Relaxed structures from a DFT study of Ga on Si's site at the Si core of the basal 30° Shockley partial in SiC (P63mc)

They can include metastable forms and reference structures, such as a clean host or a free molecule. Learned potentials proposed many of the starting structures, and made any amorphous part.

The defect in the dipole's cell (C448GaSi447, charge -1), relaxed in r2SCAN:
896
Lattice="19.1785 -20.1684 -0.681 18.2296 20.1684 0.7312 0 0 12.3107" pbc="T T T"
Si 11.869 0.265 0.047
Si 20.818 -2.198 0.134
C 15.395 -0.33 0.087
C 17.268 -17.96 0.192
Si 20.833 -17.332 0.195
C 20.885 -15.445 0.249
C 20.897 -5.351 0.243
Si 19.106 -4.73 0.229
C 19.052 -2.832 0.159
C 24.433 -2.798 0.186
Si 15.492 -2.22 0.193
Si 26.209 -2.137 0.197
C 15.55 -15.436 0.285
Si 19.113 -14.808 0.26
C 19.138 -12.914 0.291
C 24.506 -12.926 0.315
Si 15.586 -12.289 0.324
Si 20.927 -12.29 0.292
C 15.591 -10.403 0.325
C 20.93 -10.396 0.303
Si 17.372 -9.775 0.302
Si 22.713 -9.765 0.324
C 17.361 -7.879 0.285
C 22.706 -7.86 0.318
Si 15.583 -7.262 0.299
Si 20.917 -7.246 0.284
C 15.562 -5.375 0.272
Si 13.782 -4.757 0.312
Si 24.473 -4.697 0.279
C 13.742 -2.863 0.276
Si 10.249 -2.318 0.337
C 13.802 -12.904 0.364
C 10.255 -10.391 0.427
C 26.29 -10.403 0.385
Si 12.036 -9.774 0.375
C 12.031 -7.892 0.356
Si 10.253 -7.286 0.417
Si 26.283 -7.213 0.392
C 10.248 -5.414 0.421
C 26.281 -5.299 0.359
Si 28.07 -9.769 0.451
C 28.068 -7.856 0.477
Si 8.479 -4.785 0.495
Si 29.895 -4.699 0.543
C 8.486 -2.907 0.535
C 31.674 -5.351 0.597
C 29.94 -2.802 0.604
Si 8.666 0.249 0.592
C 3.219 -2.846 0.666
Si 4.997 -2.221 0.65
Si 31.754 -2.192 0.69
C 5.073 -0.328 0.748
C 31.879 -0.299 0.837
Si 3.324 0.314 0.777
Si 35.421 0.321 0.838
Si 30.143 0.344 0.91
C 3.424 2.202 0.873
Si 7.049 2.789 0.938
C 8.848 2.114 0.989
C 30.201 2.241 1.025
Si 33.739 2.845 0.961
C 7.092 4.685 0.996
Si 5.301 5.34 0.964
Si 7.114 7.859 1.041
Si 28.48 2.971 1.142
Si 10.7 5.297 1.122
Si 32.017 5.374 1.069
C 10.697 7.211 1.124
C 28.488 4.827 1.163
Si 26.71 5.42 1.24
C 26.705 7.297 1.231
Si 12.475 7.852 1.206
Si 28.485 7.904 1.172
C 12.467 9.753 1.216
Si 24.926 10.399 1.227
C 24.928 12.28 1.223
Si 12.473 12.922 1.248
C 24.998 2.253 1.315
C 12.5 4.683 1.259
C 23.182 4.753 1.322
Si 16.078 5.349 1.328
Si 21.404 5.372 1.343
C 16.054 7.245 1.284
C 21.384 7.264 1.31
Si 17.829 7.875 1.305
Si 23.154 7.896 1.284
C 17.819 9.764 1.293
C 23.149 9.776 1.266
Si 14.249 10.389 1.262
Si 19.597 10.398 1.292
C 14.254 12.29 1.282
C 19.604 12.291 1.3
Si 17.828 12.914 1.308
Si 23.158 12.908 1.27
C 17.853 14.803 1.339
C 23.173 14.79 1.301
Si 16.081 15.437 1.339
Si 21.41 15.431 1.337
Si 25.074 0.353 1.437
C 14.342 2.189 1.423
C 19.707 2.217 1.428
Si 12.525 2.786 1.354
Si 17.918 2.837 1.427
Si 23.224 2.865 1.372
C 17.866 4.726 1.359
C 16.132 17.331 1.4
Si 17.922 17.963 1.417
C 23.343 -0.295 1.526
Si 19.807 0.321 1.535
C 18.001 19.855 1.495
C 18.059 -0.321 1.575
Si 14.453 0.298 1.601
C 19.929 -17.964 1.719
Si 18.166 -17.328 1.739
C 16.394 -2.845 1.732
C 21.73 -2.819 1.695
Si 18.151 -2.21 1.686
Si 23.501 -2.181 1.689
C 12.663 -0.352 1.694
C 18.213 -15.441 1.793
Si 16.447 -14.805 1.824
Si 21.789 -14.812 1.797
C 21.817 -12.915 1.815
Si 18.255 -12.293 1.839
C 18.259 -10.402 1.84
Si 20.041 -9.77 1.843
C 14.693 -7.88 1.846
C 20.03 -7.87 1.824
Si 18.248 -7.255 1.817
C 18.225 -5.363 1.78
C 23.582 -5.332 1.819
Si 16.442 -4.74 1.793
Si 21.782 -4.716 1.775
C 27.207 -2.72 1.816
Si 12.828 -2.235 1.807
C 16.468 -12.913 1.854
Si 12.92 -12.275 1.912
Si 23.606 -12.297 1.852
C 12.925 -10.397 1.905
C 23.61 -10.396 1.87
Si 14.703 -9.772 1.867
Si 25.392 -9.762 1.915
C 25.388 -7.848 1.92
Si 12.914 -7.267 1.883
Si 23.595 -7.232 1.863
C 12.893 -5.379 1.867
Si 11.114 -4.759 1.943
Si 27.191 -4.655 1.904
Si 9.364 -9.775 1.975
C 9.361 -7.899 1.962
Si 7.589 -7.276 2.022
Si 28.965 -7.225 2.034
C 7.597 -5.401 2.045
C 11.067 -2.832 1.95
C 28.976 -5.318 2.051
Si 5.838 -4.75 2.105
Si 7.664 -2.259 2.117
Si 29.052 -2.16 2.144
Si 32.581 -4.723 2.16
C 5.875 -2.857 2.163
C 32.632 -2.827 2.228
Si 2.347 -2.208 2.216
C 7.826 -0.368 2.195
Si 34.432 -2.202 2.266
C 2.419 -0.315 2.293
Si 0.666 0.319 2.316
Si 6.024 0.289 2.277
Si 27.636 0.55 2.347
C 34.52 -0.309 2.365
Si 32.763 0.329 2.402
C 6.125 2.174 2.445
Si 4.342 2.823 2.431
C 29.274 -0.294 2.455
C 32.843 2.218 2.495
C 4.394 4.713 2.488
Si 9.781 2.727 2.62
Si 31.093 2.861 2.566
C 9.794 4.645 2.625
C 31.122 4.749 2.613
Si 8.002 5.31 2.559
C 8.018 7.221 2.582
C 27.62 2.369 2.705
Si 29.369 5.418 2.693
C 29.372 7.296 2.702
Si 9.796 7.849 2.652
C 9.79 9.755 2.68
Si 11.57 10.392 2.746
Si 25.852 2.918 2.825
C 25.827 4.791 2.798
Si 13.396 5.329 2.8
Si 24.054 5.397 2.845
C 13.378 7.23 2.761
C 24.042 7.282 2.821
Si 15.155 7.865 2.811
Si 20.494 7.884 2.846
Si 25.817 7.903 2.777
C 15.145 9.758 2.807
C 20.486 9.77 2.83
C 25.814 9.777 2.758
Si 16.926 10.394 2.829
Si 22.262 10.402 2.809
C 11.571 12.3 2.772
C 16.933 12.29 2.842
C 22.267 12.29 2.811
Si 15.153 12.914 2.831
Si 20.495 12.914 2.839
C 11.609 2.135 2.897
C 22.356 2.231 2.93
C 15.193 4.713 2.868
C 20.528 4.736 2.894
Si 18.746 5.36 2.89
C 18.722 7.255 2.85
C 15.179 14.806 2.862
C 20.517 14.8 2.87
Si 18.749 15.435 2.888
C 18.795 17.328 2.946
C 26.055 -0.246 2.99
Si 22.446 0.335 3.047
C 17.039 2.206 2.976
Si 15.24 2.824 2.95
Si 20.577 2.847 2.953
C 15.404 -0.334 3.132
C 20.699 -0.31 3.093
Si 17.15 0.31 3.089
C 19.05 -2.831 3.239
Si 20.815 -2.199 3.214
C 17.267 -17.961 3.267
Si 20.834 -17.333 3.27
C 20.885 -15.453 3.321
Si 19.114 -14.81 3.34
C 15.562 -5.375 3.346
C 20.897 -5.347 3.319
Si 19.105 -4.728 3.308
C 13.742 -2.867 3.332
C 24.449 -2.784 3.261
Si 15.492 -2.223 3.258
Si 26.236 -2.117 3.28
Si 11.792 0.254 3.295
C 15.549 -15.436 3.36
C 13.797 -12.904 3.437
C 19.14 -12.916 3.37
C 24.521 -12.923 3.383
Si 15.578 -12.289 3.397
Si 20.938 -12.299 3.369
C 15.59 -10.403 3.398
C 20.931 -10.397 3.382
Si 17.373 -9.775 3.383
Si 22.711 -9.766 3.406
C 12.032 -7.893 3.433
C 17.36 -7.878 3.36
C 22.705 -7.859 3.397
Si 15.584 -7.263 3.376
Si 20.916 -7.24 3.362
C 26.284 -5.299 3.434
Si 13.783 -4.759 3.384
Si 24.479 -4.688 3.355
C 10.255 -10.389 3.505
C 26.291 -10.403 3.462
Si 12.037 -9.775 3.451
Si 28.07 -9.769 3.528
Si 10.253 -7.287 3.485
Si 26.284 -7.213 3.469
C 10.247 -5.417 3.492
C 28.069 -7.855 3.554
Si 8.476 -4.791 3.584
Si 29.893 -4.701 3.626
C 8.474 -2.918 3.646
Si 10.229 -2.317 3.597
C 31.673 -5.352 3.675
C 3.22 -2.846 3.737
C 29.936 -2.804 3.694
Si 4.999 -2.221 3.72
Si 31.749 -2.188 3.775
C 5.083 -0.328 3.792
Si 3.328 0.313 3.834
Si 8.594 0.262 3.841
C 31.86 -0.294 3.933
Si 35.423 0.321 3.915
C 3.428 2.199 3.948
Si 30.103 0.352 4.006
Si 7.036 2.803 4.024
Si 33.74 2.846 4.038
Si 5.301 5.346 4.045
C 8.814 2.137 4.086
C 30.204 2.24 4.109
C 7.086 4.693 4.075
Si 32.018 5.375 4.145
Si 7.117 7.859 4.114
C 10.219 -0.508 4.159
Si 28.475 2.928 4.229
C 28.485 4.803 4.244
Si 10.7 5.297 4.197
C 10.694 7.211 4.201
Si 28.486 7.906 4.25
C 12.505 4.688 4.33
Si 26.712 5.415 4.319
C 26.707 7.295 4.309
Si 12.474 7.852 4.284
C 12.467 9.753 4.294
C 23.149 9.776 4.343
Si 14.249 10.389 4.34
Si 24.927 10.4 4.304
C 24.929 12.281 4.3
Si 12.472 12.922 4.326
Si 23.159 12.909 4.345
C 24.998 2.262 4.39
Si 12.538 2.796 4.426
Si 23.225 2.866 4.447
C 17.865 4.725 4.437
C 23.182 4.754 4.399
Si 16.077 5.348 4.406
Si 21.405 5.373 4.42
C 16.053 7.244 4.362
C 21.384 7.265 4.387
Si 17.828 7.875 4.382
Si 23.154 7.897 4.361
C 17.819 9.764 4.37
Si 19.597 10.398 4.37
C 14.254 12.29 4.36
C 19.604 12.291 4.378
Si 17.828 12.914 4.386
C 17.853 14.803 4.418
C 23.174 14.791 4.373
Si 16.081 15.437 4.417
Si 21.41 15.431 4.412
Si 25.113 0.37 4.497
C 14.358 2.191 4.495
C 19.704 2.216 4.507
Si 17.916 2.835 4.506
C 16.133 17.331 4.477
Si 17.923 17.964 4.495
C 23.363 -0.287 4.587
Si 19.797 0.32 4.615
C 18.003 19.857 4.575
C 18.041 -0.319 4.656
Si 14.537 0.297 4.663
C 19.933 -17.962 4.798
Si 18.167 -17.33 4.815
C 21.871 -12.951 4.818
C 16.382 -2.84 4.811
C 21.734 -2.816 4.77
Si 18.143 -2.209 4.765
Si 23.506 -2.173 4.762
C 12.848 -0.367 4.751
C 18.21 -15.451 4.866
Si 16.446 -14.803 4.899
Si 21.796 -14.804 4.865
C 16.449 -12.911 4.92
Si 18.242 -12.299 4.921
Si 23.602 -12.304 4.917
C 18.259 -10.401 4.918
C 23.61 -10.396 4.948
Si 14.709 -9.779 4.945
Si 20.043 -9.755 4.925
C 14.705 -7.893 4.925
C 20.023 -7.852 4.893
Si 18.246 -7.248 4.893
Si 23.599 -7.226 4.938
C 12.927 -5.419 4.944
C 18.219 -5.357 4.858
C 23.585 -5.328 4.892
Si 16.436 -4.736 4.871
Si 21.784 -4.715 4.852
C 27.198 -2.73 4.897
Si 12.874 -2.262 4.881
Si 12.923 -12.275 4.99
C 12.927 -10.396 4.983
Si 25.388 -9.763 4.992
C 9.364 -7.891 5.04
C 25.391 -7.846 4.997
Si 12.932 -7.287 4.961
Si 11.154 -4.838 5.018
Si 27.188 -4.659 4.982
C 11.167 -3.009 5.02
Si 9.366 -9.771 5.053
Si 7.588 -7.278 5.101
Si 28.964 -7.227 5.112
C 7.589 -5.406 5.125
C 28.974 -5.322 5.13
Si 5.828 -4.756 5.183
Si 32.583 -4.724 5.237
C 5.843 -2.871 5.243
Si 7.602 -2.252 5.199
Si 29.022 -2.148 5.223
C 32.637 -2.829 5.303
Si 2.354 -2.208 5.293
Si 34.434 -2.201 5.343
C 7.616 -0.36 5.295
C 2.438 -0.315 5.37
C 34.527 -0.308 5.44
Si 0.675 0.32 5.394
Si 5.929 0.303 5.369
C 29.162 -0.263 5.516
Si 32.775 0.331 5.471
C 6.104 2.184 5.525
Si 4.335 2.831 5.511
C 32.848 2.22 5.573
Si 31.098 2.864 5.64
C 4.396 4.709 5.565
Si 8.002 5.31 5.637
Si 9.8 2.74 5.687
C 9.799 4.652 5.702
C 31.125 4.751 5.691
C 8.012 7.221 5.663
Si 9.793 7.848 5.731
C 27.591 2.373 5.778
Si 29.372 5.421 5.763
C 13.376 7.228 5.839
C 29.374 7.297 5.777
C 9.789 9.755 5.757
C 25.815 9.779 5.836
Si 11.569 10.391 5.823
C 11.571 12.299 5.85
C 10.245 -0.516 5.899
Si 25.838 2.929 5.899
C 15.191 4.712 5.949
C 25.821 4.798 5.877
Si 13.394 5.325 5.881
Si 24.051 5.401 5.922
C 18.722 7.255 5.928
C 24.041 7.284 5.898
Si 15.154 7.864 5.889
Si 20.494 7.884 5.924
Si 25.817 7.904 5.854
C 15.145 9.758 5.885
C 20.487 9.77 5.907
Si 16.926 10.393 5.907
Si 22.263 10.403 5.887
C 16.932 12.289 5.92
C 22.269 12.291 5.889
Si 15.153 12.914 5.908
Si 20.496 12.915 5.917
C 15.179 14.805 5.94
C 20.518 14.801 5.948
C 25.948 -0.284 6.046
C 11.639 2.154 5.956
C 22.36 2.231 6.007
Si 15.236 2.823 6.031
Si 20.579 2.847 6.03
C 20.529 4.736 5.971
Si 18.747 5.36 5.967
Si 18.75 15.436 5.966
C 18.798 17.329 6.023
Si 22.458 0.336 6.114
Si 27.59 0.554 6.142
C 17.036 2.207 6.058
C 15.395 -0.329 6.243
C 20.708 -0.309 6.166
Si 11.869 0.265 6.202
Si 17.146 0.311 6.187
C 17.268 -17.961 6.347
C 19.052 -2.83 6.314
C 24.432 -2.797 6.341
Si 15.491 -2.218 6.349
Si 20.818 -2.199 6.289
Si 20.834 -17.319 6.351
C 15.551 -15.435 6.441
C 20.886 -15.434 6.404
Si 19.099 -14.803 6.416
C 19.034 -12.95 6.447
Ga 20.924 -12.281 6.446
C 17.362 -7.876 6.44
Si 20.918 -7.247 6.44
C 15.561 -5.374 6.427
C 20.897 -5.349 6.398
Si 19.106 -4.728 6.385
Si 24.473 -4.695 6.434
C 13.741 -2.862 6.431
Si 26.208 -2.137 6.352
C 13.8 -12.904 6.519
C 24.502 -12.929 6.469
Si 15.584 -12.291 6.48
C 15.591 -10.404 6.48
C 26.289 -10.404 6.54
C 20.933 -10.28 6.459
Si 12.038 -9.775 6.531
Si 17.375 -9.775 6.458
Si 22.705 -9.749 6.479
C 12.032 -7.893 6.512
C 22.718 -7.841 6.473
Si 15.585 -7.262 6.454
Si 26.283 -7.213 6.547
C 26.281 -5.298 6.514
Si 13.782 -4.757 6.467
Si 10.25 -2.319 6.492
C 10.256 -10.391 6.582
Si 28.068 -9.77 6.606
C 28.068 -7.856 6.633
Si 10.254 -7.286 6.572
C 10.249 -5.414 6.577
Si 8.479 -4.785 6.651
Si 29.895 -4.699 6.699
C 8.486 -2.908 6.691
Si 8.667 0.248 6.747
C 31.674 -5.351 6.752
C 3.219 -2.846 6.821
C 29.94 -2.802 6.759
Si 4.997 -2.221 6.806
Si 31.754 -2.192 6.845
C 5.073 -0.329 6.904
Si 3.324 0.316 6.933
C 31.88 -0.298 6.992
Si 35.421 0.321 6.993
C 3.425 2.201 7.029
Si 30.143 0.344 7.066
C 8.85 2.113 7.145
Si 7.05 2.787 7.094
Si 33.741 2.847 7.117
Si 5.3 5.337 7.12
C 30.202 2.242 7.181
C 7.093 4.683 7.152
Si 32.018 5.375 7.224
Si 7.106 7.858 7.196
Si 28.481 2.972 7.297
C 28.489 4.827 7.318
Si 10.698 5.296 7.278
C 10.693 7.211 7.279
Si 28.487 7.904 7.327
C 12.499 4.683 7.414
Si 26.71 5.42 7.396
C 16.054 7.245 7.439
C 26.707 7.298 7.387
Si 12.473 7.852 7.361
Si 23.154 7.896 7.44
C 12.466 9.753 7.371
C 17.819 9.764 7.448
C 23.149 9.776 7.421
Si 14.249 10.389 7.417
Si 19.597 10.399 7.448
Si 24.927 10.399 7.383
C 14.254 12.29 7.437
C 24.928 12.28 7.378
Si 12.472 12.922 7.404
Si 23.159 12.908 7.425
C 24.998 2.253 7.471
Si 12.525 2.786 7.51
Si 23.224 2.865 7.527
C 17.866 4.726 7.514
C 23.182 4.753 7.477
Si 16.078 5.349 7.483
Si 21.405 5.372 7.498
C 21.384 7.264 7.465
Si 17.828 7.875 7.46
C 19.604 12.291 7.455
Si 17.828 12.914 7.464
C 17.853 14.803 7.495
C 23.174 14.79 7.456
Si 16.081 15.438 7.494
Si 21.41 15.431 7.492
Si 25.074 0.353 7.592
C 14.342 2.19 7.578
C 19.707 2.217 7.584
Si 17.918 2.837 7.583
C 16.132 17.332 7.555
Si 17.922 17.964 7.572
C 18.059 -0.32 7.731
C 23.343 -0.295 7.682
Si 19.807 0.321 7.69
C 18.002 19.857 7.651
Si 18.15 -2.21 7.842
Si 23.501 -2.181 7.845
C 12.663 -0.352 7.85
Si 14.452 0.298 7.756
C 19.93 -17.961 7.875
Si 18.166 -17.33 7.897
C 18.222 -5.358 7.936
Si 16.441 -4.738 7.948
Si 21.782 -4.716 7.931
C 16.393 -2.844 7.887
C 21.73 -2.819 7.851
C 18.21 -15.452 7.954
Si 16.447 -14.804 7.982
Si 21.799 -14.806 7.964
C 16.451 -12.913 8.021
Si 18.243 -12.299 7.981
Si 23.603 -12.303 8.018
C 18.26 -10.401 7.995
C 23.61 -10.395 8.024
Si 14.705 -9.773 8.022
Si 20.043 -9.754 7.987
C 14.694 -7.881 8.002
C 20.024 -7.851 7.991
Si 12.915 -7.267 8.038
Si 18.247 -7.248 7.974
Si 23.599 -7.225 8.016
C 12.893 -5.379 8.022
C 23.584 -5.327 7.978
C 27.207 -2.72 7.972
Si 12.828 -2.235 7.963
C 21.874 -12.953 8.073
Si 12.923 -12.276 8.069
C 12.926 -10.398 8.062
Si 9.365 -9.775 8.13
Si 25.388 -9.763 8.069
C 9.361 -7.899 8.117
C 25.39 -7.846 8.077
Si 11.114 -4.759 8.099
Si 27.19 -4.655 8.059
C 11.067 -2.832 8.106
Si 7.589 -7.277 8.177
Si 28.965 -7.225 8.189
C 7.597 -5.401 8.2
C 28.976 -5.318 8.206
Si 5.838 -4.75 8.26
Si 32.581 -4.723 8.315
C 5.876 -2.857 8.319
Si 7.665 -2.259 8.272
Si 29.052 -2.16 8.299
C 32.632 -2.826 8.383
Si 2.347 -2.208 8.371
Si 34.432 -2.201 8.422
C 7.827 -0.369 8.35
C 2.419 -0.316 8.449
Si 6.025 0.287 8.432
C 34.52 -0.308 8.521
Si 0.667 0.321 8.471
Si 27.636 0.55 8.503
C 29.274 -0.293 8.61
Si 32.763 0.33 8.558
C 6.128 2.17 8.601
Si 4.345 2.82 8.585
C 4.401 4.702 8.644
C 32.844 2.218 8.651
Si 31.093 2.862 8.721
Si 8 5.31 8.715
C 8.012 7.221 8.74
Si 9.781 2.727 8.775
C 9.794 4.645 8.781
C 31.124 4.75 8.77
Si 29.37 5.419 8.849
Si 9.792 7.849 8.808
C 9.789 9.755 8.835
C 27.62 2.369 8.86
C 13.377 7.23 8.916
C 29.373 7.296 8.859
Si 25.817 7.903 8.932
C 25.814 9.777 8.914
Si 11.569 10.391 8.901
C 11.571 12.3 8.928
Si 25.852 2.918 8.98
C 15.192 4.713 9.023
C 20.528 4.736 9.049
C 25.827 4.791 8.953
Si 13.396 5.329 8.955
Si 18.746 5.36 9.046
Si 24.054 5.397 9
C 18.722 7.255 9.006
C 24.042 7.282 8.976
Si 15.155 7.865 8.966
Si 20.494 7.884 9.001
C 15.145 9.758 8.962
C 20.486 9.77 8.985
Si 16.926 10.394 8.984
Si 22.262 10.402 8.965
C 16.932 12.29 8.998
C 22.267 12.29 8.966
Si 15.153 12.914 8.986
Si 20.495 12.914 8.994
C 15.179 14.806 9.017
C 20.517 14.8 9.025
Si 18.749 15.436 9.043
C 26.055 -0.246 9.145
C 11.609 2.135 9.052
C 17.038 2.206 9.131
C 22.356 2.231 9.086
Si 15.24 2.824 9.106
Si 20.577 2.847 9.108
C 18.795 17.328 9.101
C 20.7 -0.309 9.249
Si 17.15 0.31 9.244
Si 22.446 0.336 9.202
C 15.404 -0.333 9.287
C 17.267 -17.962 9.426
Si 20.834 -17.333 9.428
C 19.05 -2.831 9.395
C 24.449 -2.784 9.418
Si 15.492 -2.222 9.414
Si 20.815 -2.199 9.369
Si 26.237 -2.117 9.436
C 20.885 -15.453 9.486
C 15.549 -15.437 9.519
Si 19.114 -14.81 9.49
C 19.141 -12.916 9.522
Si 20.938 -12.299 9.524
C 20.931 -10.397 9.534
Si 17.372 -9.775 9.531
C 17.36 -7.878 9.517
Si 15.584 -7.263 9.532
Si 20.916 -7.24 9.519
C 15.562 -5.375 9.502
C 20.897 -5.346 9.479
Si 13.783 -4.759 9.539
Si 19.105 -4.728 9.464
Si 24.479 -4.688 9.512
C 13.742 -2.867 9.488
Si 11.792 0.255 9.451
C 13.798 -12.904 9.6
C 24.521 -12.922 9.556
Si 15.579 -12.289 9.559
C 15.59 -10.403 9.556
C 26.291 -10.402 9.618
Si 12.037 -9.775 9.607
Si 22.711 -9.766 9.553
C 12.032 -7.893 9.589
C 22.705 -7.858 9.55
Si 10.253 -7.287 9.641
Si 26.284 -7.213 9.624
C 10.247 -5.416 9.647
C 26.284 -5.298 9.591
C 10.255 -10.389 9.661
Si 28.07 -9.769 9.684
C 28.069 -7.855 9.71
Si 8.476 -4.791 9.74
C 31.673 -5.352 9.83
Si 29.893 -4.701 9.781
C 8.474 -2.918 9.801
C 29.936 -2.804 9.849
Si 10.228 -2.317 9.753
C 3.22 -2.846 9.893
Si 4.999 -2.221 9.875
Si 31.749 -2.188 9.93
C 5.082 -0.328 9.947
Si 3.328 0.313 9.99
Si 8.594 0.263 9.996
C 31.86 -0.294 10.088
Si 35.423 0.32 10.072
C 3.428 2.199 10.104
Si 30.103 0.352 10.161
C 8.814 2.137 10.241
Si 7.036 2.804 10.178
Si 33.74 2.846 10.194
C 7.086 4.694 10.232
Si 5.3 5.346 10.197
C 10.218 -0.507 10.315
C 30.204 2.24 10.265
Si 32.018 5.374 10.303
Si 7.117 7.859 10.278
Si 28.475 2.928 10.384
C 28.485 4.803 10.4
Si 10.7 5.297 10.352
C 10.694 7.211 10.356
Si 12.474 7.852 10.438
Si 28.486 7.906 10.406
C 12.467 9.753 10.449
C 24.998 2.262 10.545
C 12.505 4.688 10.485
Si 26.712 5.415 10.474
C 16.053 7.245 10.517
C 21.384 7.265 10.542
C 26.708 7.295 10.465
Si 17.828 7.875 10.537
Si 23.154 7.897 10.517
C 17.819 9.764 10.526
C 23.149 9.776 10.498
Si 14.249 10.389 10.495
Si 19.597 10.398 10.526
Si 24.927 10.4 10.46
C 14.254 12.29 10.515
C 19.604 12.291 10.533
C 24.929 12.281 10.455
Si 12.472 12.922 10.481
Si 17.828 12.914 10.541
Si 23.159 12.909 10.5
C 23.174 14.791 10.529
Si 12.538 2.796 10.581
Si 23.224 2.866 10.602
C 17.865 4.725 10.592
C 23.182 4.754 10.554
Si 16.077 5.348 10.561
Si 21.405 5.373 10.575
C 17.853 14.803 10.573
Si 16.081 15.437 10.572
Si 21.41 15.431 10.567
C 16.133 17.331 10.633
C 23.363 -0.287 10.742
Si 25.113 0.37 10.653
C 14.358 2.191 10.65
C 19.704 2.216 10.663
Si 17.916 2.835 10.661
Si 17.923 17.964 10.65
C 18.003 19.857 10.729
C 18.041 -0.319 10.811
Si 14.537 0.297 10.818
Si 19.797 0.32 10.77
C 21.735 -2.816 10.926
Si 18.144 -2.209 10.92
Si 23.506 -2.173 10.918
C 12.848 -0.367 10.906
C 19.932 -17.966 10.954
Si 18.167 -17.33 10.972
C 18.214 -15.442 11.027
Si 21.786 -14.808 11.03
Si 18.246 -7.255 11.049
C 18.222 -5.363 11.014
C 23.584 -5.332 11.05
Si 16.437 -4.738 11.026
Si 21.785 -4.714 11.008
C 16.383 -2.842 10.966
Si 12.874 -2.262 11.037
Si 16.447 -14.806 11.057
C 16.467 -12.912 11.088
C 21.816 -12.912 11.076
Si 12.921 -12.275 11.147
Si 18.255 -12.292 11.063
Si 23.606 -12.297 11.084
C 12.926 -10.396 11.14
C 18.258 -10.401 11.072
C 23.61 -10.396 11.103
Si 14.708 -9.778 11.1
Si 20.041 -9.771 11.068
Si 25.392 -9.762 11.146
C 14.704 -7.893 11.08
C 20.029 -7.87 11.059
Si 12.931 -7.287 11.116
Si 23.596 -7.232 11.092
C 12.927 -5.419 11.1
Si 27.188 -4.659 11.137
C 27.198 -2.731 11.053
Si 9.365 -9.771 11.208
C 9.364 -7.891 11.195
C 25.389 -7.847 11.153
Si 11.154 -4.838 11.173
C 11.167 -3.009 11.175
Si 7.588 -7.278 11.256
Si 28.965 -7.226 11.267
C 7.589 -5.406 11.281
C 28.974 -5.322 11.285
Si 5.828 -4.756 11.339
Si 32.583 -4.724 11.392
C 5.843 -2.871 11.398
Si 7.601 -2.251 11.354
Si 2.354 -2.208 11.449
Si 29.023 -2.148 11.378
C 32.637 -2.83 11.459
Si 34.434 -2.202 11.498
C 7.614 -0.358 11.451
C 2.438 -0.315 11.525
Si 0.674 0.317 11.549
Si 5.928 0.305 11.524
C 34.526 -0.309 11.596
Si 32.774 0.33 11.627
C 29.162 -0.263 11.671
C 6.101 2.188 11.68
C 32.847 2.219 11.729
Si 4.331 2.835 11.664
C 4.388 4.721 11.721
Si 9.8 2.74 11.842
Si 31.097 2.863 11.796
C 31.124 4.751 11.847
Si 8.003 5.311 11.792
C 8.018 7.222 11.821
C 27.591 2.372 11.933
C 9.8 4.652 11.858
Si 29.371 5.421 11.919
C 29.373 7.297 11.934
Si 9.796 7.848 11.887
C 9.79 9.755 11.913
C 25.821 4.798 12.032
Si 13.394 5.325 12.036
C 13.377 7.228 11.994
Si 15.155 7.864 12.044
Si 25.817 7.904 12.009
C 15.145 9.758 12.04
C 25.815 9.779 11.991
Si 11.57 10.392 11.979
Si 22.263 10.402 12.042
C 11.571 12.299 12.006
C 22.269 12.291 12.044
C 10.244 -0.516 12.055
C 11.639 2.154 12.112
Si 25.838 2.929 12.055
C 15.191 4.712 12.104
C 20.529 4.736 12.126
Si 18.747 5.36 12.123
Si 24.051 5.4 12.078
C 18.722 7.255 12.083
C 24.041 7.284 12.054
Si 20.494 7.884 12.079
C 20.486 9.77 12.063
Si 16.926 10.393 12.062
C 16.933 12.289 12.075
Si 15.153 12.914 12.064
Si 20.496 12.915 12.072
C 15.179 14.805 12.095
C 20.518 14.801 12.103
Si 18.75 15.436 12.121
C 25.948 -0.284 12.202
C 17.036 2.206 12.213
C 22.36 2.231 12.163
Si 15.236 2.823 12.186
Si 20.579 2.847 12.185
C 18.798 17.329 12.179
C 20.707 -0.309 12.321
Si 17.146 0.311 12.342
Si 22.458 0.336 12.269
Si 27.59 0.554 12.297
